Relaxed point defects in TeSe2Mg3 (Immm)

Each is one defect in a periodic cell, named by the atoms that it adds and removes. Nearby atoms may have rearranged, and its site needn't be the most stable one. Unless it was free, the lattice is the bulk crystal's, which may come from another functional.

One Se vacancy (Mg24Se15Te8, charge +2), loosely relaxed in r2SCAN+rVV10:
47
Lattice="7.9274 0 -5.6363 -7.9274 0 -5.6363 0 11.9315 0" pbc="T T T"
Se -1.968 2.004 -8.524
Se 1.968 2.002 -8.525
Te -1.946 5.909 -8.531
Te 1.953 5.909 -8.529
Mg 0.003 8.118 -8.478
Se -1.965 9.944 -8.498
Se 1.963 9.947 -8.495
Mg -0.002 11.903 -8.462
Mg 0.001 3.76 -8.209
Te 0.007 0.054 -5.64
Mg -5.698 1.977 -5.642
Mg 5.697 1.977 -5.638
Mg -2.014 2.157 -5.635
Mg 2.015 2.158 -5.646
Se -3.976 4 -5.642
Se -0.001 3.999 -5.64
Se 3.975 4.001 -5.64
Mg -1.979 5.997 -5.64
Mg 1.977 6.001 -5.64
Mg -5.697 6.218 -5.639
Mg 5.687 6.211 -5.641
Se 0.001 7.923 -5.641
Se -3.861 7.997 -5.64
Se 3.865 8 -5.642
Mg -5.975 9.813 -5.639
Mg -1.883 9.785 -5.641
Mg 1.885 9.783 -5.64
Mg 5.974 9.811 -5.64
Te -3.882 11.868 -5.641
Te 3.872 11.869 -5.641
Mg 0.001 3.761 -3.071
Se -1.969 2.003 -2.757
Se 1.968 2.002 -2.757
Mg -3.963 3.81 -2.825
Mg 3.966 3.808 -2.823
Mg -3.965 8.143 -2.822
Mg 0.003 8.117 -2.802
Mg 3.964 8.143 -2.824
Se -1.965 9.943 -2.785
Se 1.964 9.947 -2.785
Mg -3.963 11.887 -2.823
Mg -0.002 11.902 -2.818
Mg 3.964 11.888 -2.822
Te -1.949 5.912 -2.747
Te 1.957 5.908 -2.749
Te -0.001 0.162 -0.004
Se 0.004 7.942 -0.004

One Se vacancy (Mg24Se15Te8, charge +1, atomic moments summing to 0.2 μB), relaxed in r2SCAN+rVV10:
47
Lattice="7.9274 0 -5.6363 -7.9274 0 -5.6363 0 11.9315 0" pbc="T T T"
Se -1.974 1.987 -8.497
Se 1.975 1.986 -8.488
Te -1.962 5.927 -8.502
Te 1.967 5.927 -8.498
Mg 0.003 8.114 -8.469
Se -1.974 9.941 -8.473
Se 1.972 9.946 -8.476
Mg 0 11.914 -8.465
Mg 0.002 3.77 -8.329
Te -3.951 0.005 -5.64
Te -0.004 0.034 -5.641
Mg -5.905 2.137 -5.641
Mg 5.88 2.118 -5.639
Mg -2.011 2.165 -5.638
Mg 2.009 2.157 -5.642
Se -3.972 4.005 -5.643
Se 0 3.984 -5.641
Se 3.971 3.998 -5.638
Mg -1.977 5.992 -5.64
Mg 1.979 5.992 -5.64
Mg -5.78 6.115 -5.639
Mg 5.787 6.104 -5.641
Se -7.919 7.92 -5.64
Se 0.002 7.938 -5.64
Se -3.915 7.978 -5.64
Se 3.923 7.971 -5.641
Mg -5.967 9.799 -5.64
Mg -1.939 9.794 -5.641
Mg 1.936 9.79 -5.64
Mg 5.971 9.79 -5.641
Te 3.939 11.914 -5.641
Mg 0.002 3.77 -2.953
Se -1.974 1.988 -2.785
Se 1.975 1.987 -2.792
Mg -3.963 3.799 -2.822
Mg 3.965 3.798 -2.823
Te -1.961 5.929 -2.779
Te 1.968 5.925 -2.78
Mg -3.964 8.129 -2.823
Mg 0.004 8.114 -2.81
Mg 3.963 8.129 -2.823
Se -1.972 9.941 -2.809
Se 1.974 9.946 -2.805
Mg -3.961 11.901 -2.822
Mg 0.001 11.915 -2.817
Mg 3.967 11.901 -2.822
Te -0.006 0.057 -0.004

One Te vacancy (Mg24Se16Te7, charge +1, atomic moments summing to 0.2 μB), loosely relaxed in r2SCAN+rVV10:
47
Lattice="7.9274 0 -5.6363 -7.9274 0 -5.6363 0 11.9315 0" pbc="T T T"
Se -1.949 1.946 -8.523
Se 1.964 1.947 -8.521
Mg 0.006 3.806 -8.464
Te -1.984 5.961 -8.476
Te 1.99 5.968 -8.476
Mg -0.002 8.123 -8.462
Se -1.96 9.984 -8.523
Se 1.955 9.981 -8.52
Mg 0.003 11.93 -8.534
Te -4.028 0.007 -5.642
Mg -1.974 2.145 -5.639
Mg 1.983 2.143 -5.646
Mg -5.898 2.22 -5.642
Mg 5.917 2.201 -5.641
Se -3.918 3.982 -5.641
Se 0.004 3.967 -5.64
Se 3.932 3.971 -5.642
Mg -5.938 5.964 -5.641
Mg -1.947 5.969 -5.641
Mg 1.952 5.96 -5.641
Mg 5.942 5.966 -5.641
Se 3.923 7.947 -5.64
Se -3.928 7.959 -5.639
Se 0 7.962 -5.641
Mg -5.913 9.728 -5.639
Mg 5.903 9.71 -5.642
Mg -1.979 9.786 -5.642
Mg 1.979 9.783 -5.638
Te 0.004 11.928 -5.644
Te 4.031 11.922 -5.639
Mg 3.966 0 -2.822
Se -1.95 1.949 -2.761
Se 1.964 1.945 -2.758
Mg -3.961 3.805 -2.822
Mg 0.008 3.806 -2.822
Mg 3.966 3.805 -2.824
Te -1.983 5.961 -2.807
Te 1.99 5.97 -2.805
Mg -3.961 8.125 -2.823
Mg -0.002 8.124 -2.82
Mg 3.967 8.125 -2.821
Se -1.959 9.983 -2.76
Se 1.954 9.983 -2.759
Mg -3.961 11.93 -2.822
Mg 0.002 0 -2.75
Se 0.006 3.936 -0.004
Se -0.002 7.994 -0.005

One interstitial Se atom (Mg24Se17Te8, charge -2), relaxed in r2SCAN+rVV10:
49
Lattice="7.9274 0 -5.6363 -7.9274 0 -5.6363 0 11.9315 0" pbc="T T T"
Te 0.181 0.031 -11.121
Se 0.109 7.86 -11.14
Se -1.903 2.028 -8.613
Mg 0.044 3.824 -8.58
Te -1.919 5.852 -8.556
Te 2.037 6.001 -8.455
Se -2.066 9.948 -8.486
Se 1.989 2.018 -8.403
Mg -3.965 3.754 -8.395
Mg 3.96 3.838 -8.366
Mg -0.07 8.047 -8.372
Mg -0.05 11.915 -8.315
Mg 3.989 8.177 -8.114
Se 1.538 9.919 -7.982
Se -3.944 7.581 -6.169
Te -3.969 0.533 -5.991
Mg -5.902 9.677 -5.818
Mg -2.037 9.654 -5.815
Te 3.962 11.905 -5.761
Mg 1.956 2.11 -5.654
Mg 5.969 2.118 -5.659
Se -0.024 4.008 -5.733
Mg 1.973 5.94 -5.676
Mg 5.96 5.938 -5.675
Mg -5.902 5.965 -5.678
Mg -2.006 5.952 -5.676
Mg -5.98 2.277 -5.637
Mg -1.949 2.277 -5.646
Se 3.961 3.969 -5.622
Se -3.963 4.072 -5.602
Se 3.966 7.921 -5.565
Te -0.186 0.029 -5.481
Se -0.104 7.854 -5.502
Mg 1.834 9.797 -5.499
Mg 6.096 9.802 -5.495
Se -3.97 9.909 -4.216
Mg -3.969 0.181 -3.006
Se 1.903 2.023 -2.974
Mg 3.963 8.054 -2.978
Mg 3.968 11.929 -2.992
Mg -0.034 3.822 -2.937
Te 1.93 5.861 -2.916
Se -2 2.019 -2.772
Te -2.02 5.983 -2.815
Se 2.063 9.944 -2.849
Mg 0.072 8.042 -2.737
Mg 0.036 11.91 -2.679
Se -1.55 9.901 -2.344
Se 0.03 4.006 -0.1

One interstitial Se atom (Mg24Se17Te8, charge -1, atomic moments summing to 0.6 μB), relaxed in r2SCAN+rVV10:
49
Lattice="7.9274 0 -5.6363 -7.9274 0 -5.6363 0 11.9315 0" pbc="T T T"
Se 0.064 7.821 -11.151
Se -1.868 2.015 -8.603
Mg 3.961 0.31 -8.451
Mg 0.022 3.862 -8.533
Te -1.964 5.878 -8.517
Se -2.034 9.919 -8.462
Se 1.972 2.009 -8.41
Mg -3.964 3.707 -8.403
Mg 3.963 3.844 -8.393
Te 2.043 5.986 -8.44
Mg -0.048 8.001 -8.381
Mg -0.008 11.877 -8.364
Mg 3.963 8.359 -8.313
Se 1.665 9.835 -8.063
Te -3.964 0.721 -6.119
Se -3.951 7.663 -5.949
Mg -5.985 9.588 -5.798
Mg -1.948 9.585 -5.791
Se 0.014 4.028 -5.71
Mg -5.899 5.93 -5.651
Mg -2.017 5.924 -5.651
Mg 2.044 5.937 -5.656
Mg 5.885 5.934 -5.657
Te 3.965 11.886 -5.723
Mg 1.944 2.116 -5.625
Mg 5.986 2.119 -5.627
Mg -6.085 2.279 -5.564
Mg -1.84 2.283 -5.567
Se 3.964 3.935 -5.623
Se -3.966 4.047 -5.608
Se 3.966 7.923 -5.593
Se -0.062 7.82 -5.516
Mg 1.877 9.724 -5.524
Mg 6.051 9.726 -5.526
Te -7.781 11.895 -5.541
Te -0.146 11.897 -5.538
Se -3.969 10.411 -4.497
Se 1.872 2.016 -2.967
Mg 3.967 11.827 -3.017
Mg -0.016 3.862 -2.892
Te 1.972 5.887 -2.876
Mg 3.967 8.034 -2.889
Se -1.977 2.01 -2.779
Te -2.034 5.972 -2.803
Se 2.036 9.916 -2.824
Mg 0.046 7.996 -2.748
Mg 0.002 11.873 -2.728
Se -1.672 9.824 -2.43
Se -0.007 4.026 -0.073

One interstitial Te atom (Mg24Se16Te9, charge -2), loosely relaxed in r2SCAN+rVV10:
49
Lattice="7.9274 0 -5.6363 -7.9274 0 -5.6363 0 11.9315 0" pbc="T T T"
Te 0.16 0.07 -11.118
Se 0.081 7.824 -11.138
Se -1.9 2.039 -8.624
Mg 0.023 3.834 -8.575
Te -1.931 5.843 -8.553
Se -2.087 9.947 -8.513
Se 1.967 2.048 -8.396
Mg -3.967 3.74 -8.354
Mg 3.959 3.859 -8.367
Te 2.008 5.979 -8.45
Mg -0.08 8.026 -8.415
Mg -0.068 0.008 -8.317
Mg 4.006 7.98 -8.06
Se 1.459 9.924 -7.972
Se -3.936 7.529 -6.165
Te -3.971 0.567 -6.023
Mg -6.068 9.701 -5.903
Mg -1.885 9.67 -5.903
Te 3.96 11.898 -5.759
Mg 5.962 2.128 -5.656
Se -0.027 4.007 -5.728
Mg -1.998 5.939 -5.673
Mg 1.973 5.923 -5.669
Mg 5.963 5.918 -5.665
Mg -5.9 5.957 -5.678
Mg 1.962 2.118 -5.649
Mg -5.978 2.284 -5.603
Mg -1.951 2.283 -5.621
Se 3.962 3.969 -5.63
Se -3.961 4.073 -5.572
Te -0.171 0.063 -5.478
Se -0.076 7.821 -5.499
Se 3.966 7.918 -5.538
Mg 1.849 9.791 -5.514
Mg 6.081 9.796 -5.505
Te -3.976 9.916 -4.205
Mg 3.967 -0.001 -3.003
Mg -3.97 0.353 -2.956
Se 1.901 2.031 -2.984
Mg -0.009 3.825 -2.93
Te 1.941 5.854 -2.916
Mg 3.961 8.056 -2.949
Se 2.079 9.941 -2.876
Se -1.981 2.049 -2.765
Te -1.983 5.949 -2.809
Mg 0.081 8.022 -2.78
Mg 0.049 0 -2.682
Se -1.48 9.903 -2.332
Se 0.038 4.006 -0.097

One interstitial Te atom (Mg24Se16Te9, charge -1, atomic moments summing to 0.5 μB), relaxed in r2SCAN+rVV10:
49
Lattice="7.9274 0 -5.6363 -7.9274 0 -5.6363 0 11.9315 0" pbc="T T T"
Se 0.048 7.78 -11.144
Se -1.856 2.025 -8.613
Mg 0.011 3.881 -8.531
Te -1.97 5.867 -8.522
Se -2.036 9.916 -8.495
Mg 3.964 0.486 -8.355
Se 1.945 2.049 -8.407
Mg -3.964 3.695 -8.398
Mg 3.961 3.874 -8.402
Te 2.045 5.989 -8.44
Mg -0.05 7.971 -8.414
Mg -0.004 11.879 -8.361
Mg 3.971 8.267 -8.188
Se 1.609 9.817 -8.021
Te -3.967 0.756 -6.161
Se -3.944 7.647 -5.999
Mg -6.101 9.568 -5.904
Mg -1.846 9.554 -5.893
Se 0.006 4.036 -5.71
Mg -5.884 5.933 -5.653
Mg -2.028 5.921 -5.652
Mg 2.045 5.913 -5.656
Mg 5.884 5.907 -5.656
Te 3.963 11.867 -5.709
Mg 1.93 2.116 -5.618
Mg 5.997 2.123 -5.621
Mg -6.085 2.287 -5.554
Mg -1.841 2.29 -5.561
Se 3.963 3.925 -5.63
Se -3.966 4.056 -5.594
Se 3.967 7.906 -5.563
Se -0.047 7.778 -5.507
Mg 1.865 9.716 -5.516
Mg 6.061 9.719 -5.518
Te -7.785 11.92 -5.537
Te -0.147 11.917 -5.534
Te -3.975 10.405 -4.449
Se 1.86 2.028 -2.976
Mg 3.974 11.817 -3.025
Mg -0.002 3.883 -2.889
Te 1.978 5.881 -2.882
Mg 3.968 8.032 -2.894
Se 2.041 9.916 -2.857
Se -1.951 2.054 -2.776
Te -2.036 5.977 -2.801
Mg 0.046 7.968 -2.784
Mg 0.002 11.881 -2.726
Se -1.616 9.81 -2.391
Se 0.002 4.033 -0.076

One interstitial Mg atom (Mg25Se16Te8, charge +2), relaxed in r2SCAN+rVV10:
49
Lattice="7.9274 0 -5.6363 -7.9274 0 -5.6363 0 11.9315 0" pbc="T T T"
Mg 1.982 11.93 -9.545
Mg -0.028 3.873 -8.483
Te -1.987 5.965 -8.479
Mg -0.033 8.056 -8.485
Se -2.099 2.068 -8.44
Se 1.99 2.161 -8.425
Te 1.982 5.966 -8.446
Se 1.976 9.769 -8.424
Se -2.109 9.861 -8.44
Mg -0.695 11.925 -8.331
Mg -5.942 2.382 -5.832
Mg -5.947 9.55 -5.836
Te 0.009 0.001 -5.674
Te 3.955 0 -5.676
Mg 1.983 2.182 -5.676
Mg -1.942 5.967 -5.665
Mg 5.908 5.965 -5.665
Mg 1.982 9.75 -5.677
Te -3.871 0.002 -5.59
Mg -1.938 2.252 -5.61
Mg 5.905 2.251 -5.607
Se -3.936 4.015 -5.648
Se 0.021 4.003 -5.639
Se 3.944 4.003 -5.638
Se 7.903 4.012 -5.647
Mg -5.945 5.966 -5.6
Mg 1.982 5.966 -5.643
Se -3.938 7.92 -5.647
Se 0.02 7.931 -5.638
Se 3.944 7.929 -5.639
Se 7.901 7.918 -5.648
Mg -1.941 9.682 -5.608
Mg 5.902 9.68 -5.612
Te 7.835 11.93 -5.59
Mg 0.108 0.002 -2.856
Mg 3.858 0 -2.858
Mg 0.043 3.884 -2.855
Mg 3.926 3.881 -2.854
Mg 3.923 8.048 -2.855
Mg 0.038 8.052 -2.856
Se 1.985 1.966 -2.83
Se -1.853 2.074 -2.803
Mg -3.93 3.878 -2.847
Te -1.975 5.968 -2.843
Te 1.982 5.967 -2.796
Mg -3.934 8.059 -2.847
Se -1.864 9.865 -2.804
Se 1.98 9.967 -2.831
Mg -3.267 0.009 -2.697

Se in place of one Mg atom (Mg23Se17Te8, charge +2), loosely relaxed in r2SCAN+rVV10:
48
Lattice="7.9274 0 -5.6363 -7.9274 0 -5.6363 0 11.9315 0" pbc="T T T"
Te 0.006 0.017 -11.263
Se -0.004 7.924 -11.26
Se -0.003 4.018 -11.141
Se -1.982 1.974 -8.461
Se 1.985 1.979 -8.458
Se -0.004 3.96 -8.477
Te -1.989 5.877 -8.46
Te 1.96 5.904 -8.458
Mg -0.004 8.165 -8.462
Se -2 9.932 -8.461
Se 2.018 9.908 -8.458
Mg 0.003 11.917 -8.459
Se -0.005 4.017 -5.759
Te 0.005 0.017 -5.655
Mg -2.002 2.144 -5.66
Mg 2 2.145 -5.664
Mg -5.902 5.998 -5.653
Mg 5.902 5.999 -5.657
Se -0.004 7.926 -5.655
Mg -1.954 9.781 -5.652
Mg 1.956 9.78 -5.656
Te -3.958 0.006 -5.644
Te 3.965 0.008 -5.645
Mg -5.924 2.14 -5.618
Mg 5.923 2.141 -5.625
Se -3.968 3.982 -5.632
Se 3.96 3.984 -5.645
Mg -2.02 5.993 -5.623
Mg 2.019 5.992 -5.621
Se -3.964 7.931 -5.644
Se 3.961 7.93 -5.637
Mg -5.971 9.779 -5.629
Mg 5.973 9.782 -5.63
Mg -0.001 3.794 -2.869
Mg -0.005 0.017 -2.822
Se -1.938 2.006 -2.819
Se 1.934 1.998 -2.816
Mg 3.925 3.743 -2.821
Mg -3.934 3.756 -2.82
Te -1.986 5.943 -2.82
Te 1.989 5.938 -2.815
Mg 0.002 8.113 -2.826
Mg -3.852 8.234 -2.824
Mg 3.856 8.239 -2.823
Se -1.927 9.968 -2.82
Se 1.928 9.966 -2.823
Mg -3.859 11.864 -2.826
Mg 3.865 11.857 -2.825

Se in place of one Mg atom (Mg23Se17Te8, charge -2), loosely relaxed in r2SCAN+rVV10:
48
Lattice="7.9274 0 -5.6363 -7.9274 0 -5.6363 0 11.9315 0" pbc="T T T"
Se -0.007 8.078 -11.257
Te 0.013 11.851 -11.24
Se -0.083 3.291 -10.11
Te -2.018 6.016 -8.462
Te 2.002 6.002 -8.471
Mg -3.895 8.136 -8.461
Mg 3.893 8.127 -8.456
Mg 0.004 0.106 -8.394
Mg -3.902 3.784 -8.396
Mg 3.906 3.791 -8.394
Mg -0.004 8.076 -8.437
Se -1.936 9.948 -8.385
Se 1.936 9.942 -8.385
Mg -4.006 11.887 -8.332
Mg 3.996 11.88 -8.34
Se -2.17 1.776 -8.245
Se 2.179 1.781 -8.249
Mg -1.919 5.928 -5.702
Mg 1.936 5.931 -5.704
Mg 5.827 6.109 -5.659
Se -3.963 8.023 -5.652
Se 3.976 8.007 -5.66
Mg -1.99 2.168 -5.636
Mg 1.988 2.177 -5.625
Se -4.012 3.979 -5.594
Se -0.003 3.968 -5.588
Se 4.007 3.996 -5.6
Mg -5.758 6.114 -5.649
Se -0.003 7.96 -5.603
Mg -5.953 9.797 -5.595
Mg -1.954 9.793 -5.616
Mg 1.954 9.771 -5.619
Mg 5.957 9.802 -5.593
Te 0.001 11.925 -5.556
Mg 5.879 2.06 -5.539
Te -3.979 11.902 -5.516
Te 3.972 11.885 -5.517
Mg -5.934 2.09 -5.446
Mg 0.005 3.808 -3.024
Te -2.073 6.06 -2.937
Te 2.068 6.065 -2.934
Mg 0.005 0.04 -2.76
Mg -0.004 8.112 -2.76
Se -1.981 9.966 -2.8
Se 1.981 9.955 -2.803
Se -1.954 2.007 -2.721
Se 1.964 2.005 -2.735
Se 0.055 4.752 -0.605

Se in place of one Mg atom (Mg23Se17Te8, charge -4), loosely relaxed in r2SCAN+rVV10:
48
Lattice="7.9274 0 -5.6363 -7.9274 0 -5.6363 0 11.9315 0" pbc="T T T"
Te 0.051 0.068 -11.213
Mg 0.121 0.819 -8.456
Se 2.737 1.293 -8.457
Se -2.343 1.824 -8.458
Se 0.531 3.379 -8.453
Mg 3.569 3.753 -8.457
Te -2.03 5.938 -8.458
Te 2.119 6.228 -8.461
Mg -3.887 8.109 -8.46
Mg -0.011 8.079 -8.458
Se -1.94 9.862 -8.461
Se 1.914 9.888 -8.457
Mg 1.653 2.439 -6.289
Mg -1.957 9.768 -5.794
Mg 1.993 9.808 -5.758
Te 0.043 0.065 -5.706
Mg -2.062 2.171 -5.687
Se 3.814 3.958 -5.713
Mg 1.819 5.922 -5.687
Se -3.974 7.952 -5.675
Te -3.885 11.785 -5.681
Mg 5.866 2.173 -5.597
Se -4.117 3.95 -5.574
Mg -6.105 5.924 -5.599
Mg -2.113 5.954 -5.637
Mg 5.818 5.953 -5.644
Se 0.005 7.98 -5.604
Se 3.955 7.956 -5.61
Te 4.046 11.789 -5.606
Mg -5.934 9.806 -5.518
Mg 5.972 9.77 -5.492
Se -0.2 4.122 -5.341
Mg -6.277 2.443 -4.973
Se 1.977 2.019 -2.855
Mg 0.181 0.173 -2.823
Se -1.848 1.958 -2.819
Mg 0.013 3.809 -2.824
Mg 3.907 3.759 -2.823
Te -2.072 6.029 -2.822
Te 2.039 5.997 -2.825
Mg 0.054 7.997 -2.825
Mg -3.945 8.235 -2.82
Se -1.783 9.831 -2.828
Se 1.941 9.94 -2.824
Mg -3.325 11.741 -2.824
Mg 3.829 11.9 -2.826
Se -0.191 4.118 -0.306
Se 0.005 7.98 -0.045

Se in place of one Mg atom (Mg23Se17Te8, charge +1, atomic moments summing to 0.6 μB), loosely relaxed in r2SCAN+rVV10:
48
Lattice="7.9274 0 -5.6363 -7.9274 0 -5.6363 0 11.9315 0" pbc="T T T"
Se 0.004 4.015 -11.105
Mg -0.045 0.017 -8.456
Se -2.168 1.793 -8.46
Se 1.991 1.984 -8.463
Se 0.013 3.974 -8.521
Te -1.944 5.861 -8.458
Te 2.136 6.099 -8.453
Mg 0.033 8.143 -8.457
Se -1.969 9.892 -8.46
Se 1.979 9.966 -8.457
Se 0.002 4.009 -5.765
Mg -2.013 2.131 -5.715
Mg 1.995 2.144 -5.675
Se -3.933 7.942 -5.695
Mg -1.95 9.781 -5.664
Mg 1.956 9.775 -5.665
Te 3.941 11.909 -5.662
Te -0.006 0.021 -5.644
Te 7.921 0.018 -5.632
Mg -5.921 2.133 -5.614
Mg 5.905 2.122 -5.571
Se -3.964 3.979 -5.631
Se 3.962 3.98 -5.639
Mg -5.899 5.996 -5.629
Mg -2.011 5.983 -5.62
Mg 2.008 5.981 -5.641
Mg 5.896 6 -5.65
Se -7.921 7.926 -5.639
Se 0.005 7.926 -5.633
Se 3.982 7.945 -5.584
Mg -5.967 9.775 -5.614
Mg 5.973 9.782 -5.615
Te -3.973 11.903 -5.617
Mg -0.006 3.796 -2.965
Mg -0.035 0.034 -2.819
Se -1.961 2.013 -2.813
Se 1.897 2.007 -2.809
Mg 3.939 3.714 -2.818
Mg -3.954 3.792 -2.818
Te -1.923 5.934 -2.812
Te 2.028 5.929 -2.811
Mg 0.02 8.117 -2.819
Mg -3.891 8.234 -2.823
Mg 3.871 8.242 -2.823
Se -1.946 9.952 -2.819
Se 1.935 9.982 -2.82
Mg -3.903 11.894 -2.823
Mg 3.881 11.87 -2.822

Se in place of one Mg atom (Mg23Se17Te8, charge -1, atomic moments summing to 0.6 μB), relaxed in r2SCAN+rVV10:
48
Lattice="7.9274 0 -5.6363 -7.9274 0 -5.6363 0 11.9315 0" pbc="T T T"
Te 0.023 0.099 -11.233
Se -0.83 3.235 -9.583
Te -2.01 5.952 -8.485
Te 1.96 6.011 -8.459
Mg 0.041 0.08 -8.392
Se 2.131 1.863 -8.423
Mg -3.979 3.774 -8.404
Mg 3.864 3.852 -8.449
Mg 0.012 8.095 -8.444
Mg 3.915 8.094 -8.44
Se -1.936 9.925 -8.445
Se 1.962 9.952 -8.425
Mg 3.937 11.898 -8.419
Se -2.167 1.76 -8.016
Mg 5.811 2.16 -5.867
Mg 1.971 2.21 -5.719
Mg -1.87 5.929 -5.655
Mg 1.985 5.969 -5.674
Mg 5.988 6.026 -5.669
Se -3.903 7.992 -5.655
Te 4.001 0.011 -5.579
Mg -5.89 2.23 -5.565
Se -3.905 4.033 -5.587
Se 0.033 4.008 -5.559
Se 3.957 4.044 -5.646
Mg -5.766 6.092 -5.615
Se -7.913 8.021 -5.642
Se 0.004 7.959 -5.609
Se 3.994 7.998 -5.636
Mg -5.928 9.808 -5.593
Mg -1.945 9.816 -5.634
Mg 1.993 9.765 -5.635
Mg 5.98 9.815 -5.626
Te -3.969 11.905 -5.588
Te 0.062 11.903 -5.569
Mg -1.918 2.224 -5.486
Mg 0.047 3.848 -2.964
Te 2.048 6.037 -2.854
Mg -0.002 0.014 -2.774
Se -1.96 2.011 -2.819
Se 1.989 1.972 -2.834
Te -2.014 6.007 -2.836
Mg -0.014 8.113 -2.797
Mg 3.984 8.164 -2.839
Se -1.979 9.974 -2.793
Se 1.973 9.951 -2.784
Mg 3.853 11.88 -2.777
Se 0.308 4.286 -0.354

Se in place of one Mg atom (Mg23Se17Te8, charge -3, atomic moments summing to 0.6 μB), loosely relaxed in r2SCAN+rVV10:
48
Lattice="7.9274 0 -5.6363 -7.9274 0 -5.6363 0 11.9315 0" pbc="T T T"
Mg -0.219 0.194 -8.476
Se -2.5 1.811 -8.465
Te -1.979 5.959 -8.453
Te 2.028 5.991 -8.476
Mg -3.865 8.087 -8.483
Mg 3.896 8.111 -8.452
Se -1.901 9.905 -8.479
Se 1.971 9.976 -8.474
Se 0.24 2.734 -8.384
Mg 0.031 8.066 -8.448
Se 2.814 1.806 -8.29
Mg 1.746 2.357 -5.929
Mg -2.003 2.216 -5.762
Te 0.012 0.003 -5.676
Te -7.833 0.113 -5.659
Mg -2.069 5.971 -5.662
Mg 1.89 5.961 -5.678
Se -3.958 7.97 -5.654
Mg -1.98 9.81 -5.716
Mg 2.01 9.822 -5.694
Te -3.938 11.873 -5.661
Mg 5.895 2.208 -5.556
Se -4.084 3.987 -5.643
Se 3.941 4.081 -5.639
Mg -6.031 5.958 -5.635
Mg 5.894 5.968 -5.611
Se 0.025 7.998 -5.639
Se 3.96 7.966 -5.641
Mg -5.926 9.819 -5.599
Mg 5.986 9.788 -5.603
Te 4.071 11.804 -5.628
Se -0.147 4.158 -5.369
Mg -6.251 2.457 -4.892
Se 1.907 2.014 -3.16
Mg 0.059 0.128 -2.854
Mg 0.049 8.111 -2.851
Mg 3.669 0.01 -2.84
Se -1.835 1.966 -2.843
Mg 0.026 3.805 -2.836
Mg 3.855 3.81 -2.83
Mg -3.759 3.908 -2.789
Te 2.03 6.049 -2.833
Te -2.01 6.105 -2.821
Se -1.885 9.908 -2.83
Se 1.982 9.932 -2.824
Mg -3.704 11.709 -2.838
Se -0.091 4.103 -0.291
Se 0.021 7.997 -0.021

Te in place of one Mg atom (Mg23Se16Te9, charge +4), relaxed in r2SCAN+rVV10:
48
Lattice="7.9274 0 -5.6363 -7.9274 0 -5.6363 0 11.9315 0" pbc="T T T"
Se -1.976 1.937 -8.462
Se 1.982 2.01 -8.522
Mg -3.918 3.784 -8.458
Mg -0.038 3.788 -8.461
Te -1.982 5.964 -8.462
Mg -3.92 8.144 -8.452
Mg -0.04 8.143 -8.453
Se 1.98 9.922 -8.524
Se -1.98 9.992 -8.46
Mg 0.063 11.928 -8.505
Mg -4.023 0 -8.409
Te 1.982 5.967 -8.405
Mg 1.987 2.5 -5.656
Te 3.453 0.005 -5.643
Te 7.747 0.01 -5.64
Mg -5.932 2.117 -5.641
Mg -1.955 2.217 -5.641
Mg 5.927 2.218 -5.636
Se -7.902 3.99 -5.642
Se -3.972 4.005 -5.636
Se -0.05 4.016 -5.639
Se 4.015 4.023 -5.638
Te -5.937 5.958 -5.638
Mg -1.971 5.967 -5.642
Mg 1.994 5.967 -5.643
Mg 5.943 5.962 -5.641
Se -7.908 7.925 -5.642
Se -3.981 7.939 -5.636
Se -0.046 7.908 -5.64
Se 4.02 7.913 -5.64
Mg 1.981 9.432 -5.618
Mg -1.957 9.709 -5.639
Mg 5.93 9.715 -5.634
Mg -5.947 9.816 -5.634
Te -3.761 11.923 -5.638
Te 0.502 11.927 -5.636
Te 1.987 5.965 -2.878
Mg -4.029 11.93 -2.871
Mg 0.065 0 -2.771
Se -1.981 1.933 -2.813
Se 1.987 2.007 -2.754
Mg -3.919 3.788 -2.822
Mg -0.037 3.784 -2.82
Te -1.983 5.965 -2.825
Mg -3.925 8.146 -2.82
Mg -0.043 8.142 -2.819
Se 1.984 9.919 -2.755
Se -1.979 9.997 -2.821

Mg in place of one Se atom (Mg25Se15Te8, charge +2), loosely relaxed in r2SCAN+rVV10:
48
Lattice="7.9274 0 -5.6363 -7.9274 0 -5.6363 0 11.9315 0" pbc="T T T"
Te -0.004 0.019 -11.262
Se -1.974 1.963 -8.508
Se 1.967 1.96 -8.5
Mg -0.001 3.733 -8.451
Mg 3.956 3.741 -8.452
Te -1.985 5.917 -8.516
Te 1.985 5.92 -8.514
Mg 0.001 8.093 -8.476
Se -1.955 9.928 -8.477
Se 1.955 9.932 -8.476
Mg -0.002 11.895 -8.461
Mg -3.964 3.739 -8.448
Mg -3.954 8.165 -8.428
Mg 3.954 8.167 -8.425
Mg -2.019 2.135 -5.707
Mg 2.01 2.123 -5.709
Se -0.005 3.997 -5.729
Te -3.946 0.012 -5.649
Te -0.002 0.053 -5.621
Mg -5.925 2.127 -5.646
Mg 5.912 2.122 -5.646
Se -3.911 3.985 -5.62
Se 3.897 3.973 -5.612
Mg -1.895 5.997 -5.632
Mg 1.898 5.989 -5.63
Mg 5.351 6.146 -5.572
Mg -5.353 6.175 -5.568
Se -7.913 7.816 -5.632
Se 0.005 7.926 -5.608
Se -3.794 8.069 -5.611
Se 3.806 8.054 -5.615
Mg -5.966 9.799 -5.627
Mg 5.969 9.785 -5.627
Mg -1.888 9.859 -5.631
Mg 1.894 9.854 -5.631
Te 3.94 11.926 -5.65
Mg -0.005 3.6 -3.194
Se -1.981 1.95 -2.777
Se 1.969 1.947 -2.783
Mg 0.001 8.111 -2.796
Se -1.965 9.916 -2.779
Se 1.967 9.916 -2.778
Mg -3.963 11.863 -2.834
Mg -0.003 11.883 -2.783
Mg 3.963 11.863 -2.833
Te -1.937 5.857 -2.687
Te 1.935 5.852 -2.68
Mg 0.007 4.888 -0.393
